Relaxed point defects in Ag2HgGeTeSe3 (Cm)

Each is one defect in a periodic cell, named by the atoms that it adds and removes. Nearby atoms may have rearranged, and its site needn't be the most stable one. Unless it was free, the lattice is the bulk crystal's, which may come from another functional.

One interstitial H atom (Ag12Ge6HHg6Se18Te6, charge +1), relaxed in HSE06:
49
Lattice="8.4717 -4.1739 -6.0052 4.3979 -8.3478 6.0854 -4.3979 -8.3478 -6.0854" pbc="T T T"
Hg 5.896 -12.435 -9.32
Se 4.251 -8.394 -7.827
Te 3.83 -12.509 -7.526
Ag 4.113 -14.872 -6.171
Ag 0.021 -10.623 -5.999
Ag 4.365 -10.266 -6.016
Ag 4.344 -6.562 -5.999
Ag 8.441 -14.877 -5.374
Se -2.206 -10.569 -4.608
Se 2.146 -10.19 -4.584
Se 2.15 -6.343 -4.567
Se -2.132 -6.016 -4.627
Se 6.432 -5.998 -4.562
Se 6.433 -18.892 -4.543
Se 2.082 -14.722 -4.524
Se 6.13 -14.324 -4.531
Se 6.421 -10.552 -4.486
Ge 2.13 -8.263 -3.224
Hg 6.252 -16.613 -3.054
Hg 2.121 -12.458 -3.052
Ge 6.276 -12.443 -3.077
Ge 10.58 -8.268 -3.072
Ge 6.277 -4.096 -3.14
Hg 1.983 -4.018 -3.057
Ge 10.613 -16.697 -3.039
Hg 6.344 -8.202 -3.039
Hg 10.621 -12.356 -2.882
Se 0.072 -8.22 -1.92
Se 4.356 -4.104 -1.778
Se 4.391 -12.457 -1.659
Se 8.677 -8.49 -1.707
Te -0.233 -12.37 -1.552
H 0.15 -9.678 -1.612
Te 3.983 -16.72 -1.475
Te 8.276 -12.618 -1.455
Te 4.039 -8.297 -1.502
Te -0.263 -4.358 -1.474
Ag 0.111 -2.031 -0.1
Ag 0.144 -14.636 -0.025
Ag 4.474 -14.477 -0.022
Ag 4.447 -6.008 -0.024
Ag 4.352 -10.526 0.072
Ag 8.691 -10.423 0.111
Ag 0.183 -6.601 0.205
Se 6.475 -10.156 1.515
Se 2.318 -6.003 1.54
Se 2.279 -10.564 1.643
Ge 6.382 -8.278 2.969
Se 4.499 -8.309 4.401

One interstitial H atom (Ag12Ge6HHg6Se18Te6, atomic moments summing to 0.6 μB), relaxed in HSE06:
49
Lattice="8.4717 -4.1739 -6.0052 4.3979 -8.3478 6.0854 -4.3979 -8.3478 -6.0854" pbc="T T T"
Hg 5.725 -12.473 -9.399
Se 4.222 -8.318 -7.842
Te 3.766 -12.45 -7.473
Ag 4.232 -14.825 -6.201
Ag 0.1 -10.669 -6.007
Ag 4.458 -10.159 -6.039
Ag 4.424 -6.506 -5.992
Ag 8.512 -14.812 -5.377
Se -2.139 -10.58 -4.594
Se 2.212 -10.221 -4.585
Se 2.177 -6.36 -4.577
Se -2.093 -6.019 -4.583
Se 6.47 -18.917 -4.529
Se 2.154 -14.759 -4.543
Se 6.193 -14.382 -4.485
Se 6.476 -10.595 -4.491
Se 6.499 -6.027 -4.527
Ge 2.101 -8.288 -3.224
Hg 1.997 -12.502 -3.126
Ge 6.243 -12.476 -3.058
Hg 6.256 -8.278 -3.07
Ge 10.566 -8.304 -3.08
Hg 1.849 -4.092 -3.099
Ge 6.239 -4.125 -3.12
Hg 6.146 -16.695 -3.04
Ge 10.6 -16.68 -3.03
Hg 10.485 -12.449 -2.967
Se 0.03 -8.214 -1.953
Se 4.289 -4.101 -1.814
Se 4.32 -12.459 -1.705
Se 8.647 -8.456 -1.727
H 0.106 -9.654 -1.565
Te -0.265 -12.352 -1.518
Te 3.996 -8.256 -1.471
Te 3.92 -16.718 -1.42
Te 8.221 -12.555 -1.396
Te -0.318 -4.336 -1.394
Ag 0.197 -1.962 -0.105
Ag 0.211 -14.635 -0.017
Ag 4.496 -14.426 -0.022
Ag 4.459 -10.529 0.009
Ag 4.519 -5.931 -0.008
Ag 8.737 -10.306 0.135
Ag 0.271 -6.643 0.184
Se 2.356 -10.559 1.616
Se 6.508 -10.193 1.555
Se 2.375 -6.062 1.558
Ge 6.336 -8.295 2.986
Se 4.437 -8.276 4.38

One interstitial H atom (Ag12Ge6HHg6Se18Te6, charge -1), relaxed in HSE06:
49
Lattice="8.4717 -4.1739 -6.0052 4.3979 -8.3478 6.0854 -4.3979 -8.3478 -6.0854" pbc="T T T"
Hg 6.056 -12.438 -9.216
Se 4.303 -8.589 -7.703
Te 3.826 -12.745 -7.588
Ag 0.002 -10.671 -6.162
Ag 8.356 -14.449 -6.134
Ag 4.274 -6.612 -6.062
Ag 4.347 -10.577 -6.001
Ag 4.287 -14.973 -5.899
Se 6.438 -5.973 -4.733
Se 2.017 -14.828 -4.575
Se 6.486 -10.701 -4.571
Se -2.117 -10.603 -4.571
Se 2.085 -10.307 -4.64
Se 2.089 -6.464 -4.614
Se -2.238 -6.086 -4.604
Se 6.338 -18.935 -4.493
Se 6.373 -14.499 -4.431
Hg 6.407 -8.243 -3.33
Ge 1.978 -8.383 -3.239
Ge 6.245 -4.19 -3.167
Hg 1.977 -12.512 -3.097
Ge 6.287 -12.542 -3.093
Hg 1.832 -4.239 -2.973
Hg 6.378 -16.741 -2.778
Hg 10.56 -12.392 -2.771
Se 0.042 -8.336 -1.913
Te 4.131 -8.407 -1.767
Se 8.656 -8.377 -1.774
Se 4.309 -4.253 -1.813
Se 4.337 -12.54 -1.742
Te 3.92 -16.702 -1.5
Te -0.284 -12.612 -1.491
Te -0.486 -4.398 -1.53
Te 8.217 -12.584 -1.362
Ag 4.34 -6.233 -0.091
Ag 0.267 -2.236 -0.093
Ag 4.447 -10.587 -0.017
Ag 0.28 -6.589 0.032
Ag 0.054 -14.892 0.076
Ag 4.343 -14.439 0.056
Ag 8.648 -10.243 0.062
H 2.256 -8.489 0.293
Se 2.164 -9.768 1.065
Se 6.471 -10.305 1.563
Se 2.287 -6.058 1.572
Ge 1.984 -12.298 2.711
Ge 6.326 -8.377 2.931
Ge 2.147 -4.132 2.921
Se 4.477 -8.471 4.405
